Relaxed surfaces of CoLiNi4O6 (C2/m)

Miller indices refer to the conventional cell with roughly a = 5.0 Å, b = 8.7 Å, c = 5.0 Å, beta = 109.7°. A slab's termination, or an adsorbate's site, needn't be the most stable one. Unless it was free, the lattice is the bulk crystal's, which may come from another functional.

A (131) slab with H added as an adsorbate (4 Co, 1 H, 4 Li, 16 Ni and 24 O atoms, net moment 1.2 μB), relaxed in RPBE with the first 24 atoms held:
49
Lattice="6.6122 0 0 2.6525 7.9978 0 0 0 20.5394" pbc="T T F"
O 7.156 2.1 5.805
Ni 6.59 0.044 5.897
O 4.686 0.838 5.909
Ni 2.614 1.331 5.926
O 3.392 3.27 5.902
Ni 7.875 4.023 5.892
O 5.871 4.519 5.923
Ni 3.987 5.362 5.891
Li 6.605 6.735 5.949
O 4.565 7.406 5.898
Co 5.291 2.665 5.966
O 2.026 5.978 6.006
O 3.881 5.406 7.937
Ni 4.63 0.677 7.957
O 2.661 1.351 8.029
Li 7.273 2.015 7.962
O 5.284 2.732 7.975
Ni 3.298 3.359 7.966
O 1.392 4.169 7.96
Ni 5.974 4.689 7.954
Co 1.994 6.012 7.956
O 6.715 6.615 8.008
Ni 4.618 7.367 7.953
O 9.206 7.858 7.989
Li 3.993 5.336 9.906
O 4.537 0.742 10.044
O 5.954 4.66 10.029
O 2.009 6.007 10.039
O 4.693 7.491 10.049
Co 2.643 1.352 10.067
O 0.752 1.951 10.108
Ni 5.285 2.699 10.095
O 3.245 3.208 10.092
Ni 7.932 4.017 10.083
Ni 6.611 6.663 10.091
Ni 2.674 7.99 10.089
O 2.617 1.369 12.022
Li 4.704 0.699 12.064
Ni 7.26 2.002 12.151
O 5.376 2.841 12.195
Ni 3.35 3.238 12.17
O 7.892 4.078 12.15
Co 5.998 4.658 12.223
Ni 8.528 6.09 12.151
O 6.529 6.504 12.198
Ni 4.706 7.407 12.159
O 2.741 7.954 12.172
O 4.021 5.247 12.61
H 3.989 5.292 13.582

A (131) slab with H added as an adsorbate (4 Co, 1 H, 4 Li, 16 Ni and 24 O atoms), relaxed in RPBE with the first 24 atoms held:
49
Lattice="6.6122 0 0 2.6525 7.9978 0 0 0 20.5394" pbc="T T F"
O 7.156 2.1 5.805
Ni 6.59 0.044 5.897
O 4.686 0.838 5.909
Ni 2.614 1.331 5.926
O 3.392 3.27 5.902
Ni 7.875 4.023 5.892
O 5.871 4.519 5.923
Ni 3.987 5.362 5.891
Li 6.605 6.735 5.949
O 4.565 7.406 5.898
Co 5.291 2.665 5.966
O 2.026 5.978 6.006
O 3.881 5.406 7.937
Ni 4.63 0.677 7.957
O 2.661 1.351 8.029
Li 7.273 2.015 7.962
O 5.284 2.732 7.975
Ni 3.298 3.359 7.966
O 1.392 4.169 7.96
Ni 5.974 4.689 7.954
Co 1.994 6.012 7.956
O 6.715 6.615 8.008
Ni 4.618 7.367 7.953
O 9.206 7.858 7.989
O 5.995 4.658 9.944
O 4.525 0.744 10.032
O 8.594 6.026 10.011
O 4.693 7.51 10.05
Ni 0.015 0.001 10.086
Co 2.641 1.356 10.084
O 0.751 1.956 10.103
Ni 5.281 2.709 10.097
O 3.238 3.199 10.077
Ni 7.929 4.017 10.068
Li 4.011 5.335 10.076
Ni 6.61 6.67 10.087
O 2.609 1.394 12.033
Li 4.644 0.673 12.101
Ni 7.265 2.008 12.147
O 5.38 2.842 12.12
Ni 3.379 3.358 12.135
O 7.849 4.113 12.132
Ni 8.603 6.049 12.122
O 6.558 6.529 12.102
Ni 4.653 7.315 12.135
O 2.724 7.953 12.143
O 4.114 5.252 12.185
Co 5.965 4.692 12.254
H 5.983 4.69 13.709

A (131) slab (4 Co, 4 Li, 16 Ni and 24 O atoms), relaxed in RPBE with the first 24 atoms held:
48
Lattice="6.6122 0 0 2.6525 7.9978 0 0 0 20.5394" pbc="T T F"
O 7.156 2.1 5.805
Ni 6.59 0.044 5.897
O 4.686 0.838 5.909
Ni 2.614 1.331 5.926
O 3.392 3.27 5.902
Ni 7.875 4.023 5.892
O 5.871 4.519 5.923
Ni 3.987 5.362 5.891
Li 6.605 6.735 5.949
O 4.565 7.406 5.898
Co 5.291 2.665 5.966
O 2.026 5.978 6.006
O 3.881 5.406 7.937
Ni 4.63 0.677 7.957
O 2.661 1.351 8.029
Li 7.273 2.015 7.962
O 5.284 2.732 7.975
Ni 3.298 3.359 7.966
O 1.392 4.169 7.96
Ni 5.974 4.689 7.954
Co 1.994 6.012 7.956
O 6.715 6.615 8.008
Ni 4.618 7.367 7.953
O 9.206 7.858 7.989
O 4.524 0.749 10.031
O 8.58 6.013 10.011
Co 2.633 1.352 10.083
O 0.746 1.957 10.103
Ni 5.266 2.674 10.085
O 3.235 3.196 10.08
Ni 1.329 4.005 10.075
O 5.955 4.631 10.062
Li 3.967 5.346 10.076
Ni 6.61 6.687 10.082
O 4.687 7.504 10.051
Ni 2.663 7.994 10.086
O 2.602 1.387 12.033
Li 4.636 0.636 12.09
Ni 7.253 2.001 12.148
O 5.369 2.842 12.115
Ni 3.365 3.341 12.147
O 7.849 4.095 12.139
Co 5.949 4.698 12.075
Ni 2.01 6.035 12.115
O 6.554 6.525 12.13
Ni 4.651 7.319 12.144
O 2.716 7.955 12.143
O 4.087 5.262 12.235
